Relaxed crystal structures

CaMnSnO4 (Pnma), relaxed in r2SCAN+U:
{"group": "Pnma", "cell": {"a": 10.271, "b": 3.136, "c": 10.959}, "sites": [["Ca", "4c", 0.7641, 0.25, 0.6433], ["Mn", "4c", 0.4254, 0.25, 0.0963], ["Sn", "4c", 0.4551, 0.25, 0.6266], ["O", "4c", 0.1626, 0.25, 0.1793], ["O", "4c", 0.1246, 0.25, 0.4645], ["O", "4c", 0.5715, 0.25, 0.7707], ["O", "4c", 0.4127, 0.25, 0.4421]]}

CaMnSnO4 (Pmc21), relaxed in r2SCAN+U:
{"group": "Pmc2_1", "cell": {"a": 3.156, "b": 11.157, "c": 9.564}, "sites": [["Ca", "2a", 0, 0.3967, 0.756], ["Ca", "2b", 0.5, 0.0988, 0.2411], ["Mn", "2a", 0, 0.8543, 0.4243], ["Mn", "2a", 0, 0.3618, 0.4244], ["Sn", "2b", 0.5, 0.6376, 0.5886], ["Sn", "2b", 0.5, 0.1339, 0.5673], ["O", "2a", 0, 0.9169, 0.2068], ["O", "2b", 0.5, 0.5679, 0.7869], ["O", "2a", 0, 0.2386, 0.1407], ["O", "2b", 0.5, 0.287, 0.8942], ["O", "2a", 0, 0.5279, 0.5354], ["O", "2b", 0.5, 0.9624, 0.5], ["O", "2a", 0, 0.1635, 0.4191], ["O", "2b", 0.5, 0.3117, 0.5922]]}

LiMnTiO4 (Imma), relaxed in r2SCAN+U:
{"group": "Imma", "cell": {"a": 5.745, "b": 5.835, "c": 8.86}, "sites": [["Li", "4e", 0, 0.25, 0.6344], ["Mn", "4c", 0.25, 0.25, 0.25], ["Ti", "4a", 0, 0, 0], ["O", "8h", 0, 0.0287, 0.2277], ["O", "8i", 0.2242, 0.25, -0.002]]}
